Relaxed structures from a DFT study of gaseous W(CO)3(N2); name: tricarbonyl(dinitrogen)tungsten

They can include metastable forms and fragments. An ion may have rearranged or come apart. Learned potentials proposed many of the starting structures.

The neutral form of W(CO)3(N2) (3 C, 2 N, 3 O and 1 W atoms, singlet), relaxed in ωB97X-D3(BJ):
9
pbc="F F F"
W -0.316 -0.108 0.727
C 0.186 1.385 -0.373
O 0.503 2.268 -1.045
C 1.526 -0.063 1.471
O 2.608 -0.029 1.851
C 0.372 -1.222 -0.679
O 0.797 -1.873 -1.532
N -2.326 -0.166 -0.01
N -3.35 -0.192 -0.409

The cation of W(CO)3(N2) (3 C, 2 N, 3 O and 1 W atoms, charge +1, doublet), relaxed in ωB97X-D3(BJ):
9
pbc="F F F"
W -0.322 -0.103 0.732
C 0.12 1.39 -0.481
O 0.386 2.229 -1.197
C 1.557 -0.181 1.548
O 2.603 -0.237 1.967
C 0.503 -1.147 -0.708
O 0.996 -1.728 -1.551
N -2.405 -0.108 0.024
N -3.437 -0.116 -0.335

The anion of W(CO)3(N2) (3 C, 2 N, 3 O and 1 W atoms, charge -1, doublet), relaxed in ωB97X-D3(BJ):
9
pbc="F F F"
W -0.427 -0.067 0.281
C 0.449 1.422 -0.553
O 0.977 2.339 -1.053
C 1.093 -0.084 1.495
O 2.014 -0.092 2.214
C 0.683 -1.119 -0.873
O 1.358 -1.774 -1.569
N -2.506 -0.26 0.069
N -3.641 -0.366 -0.01
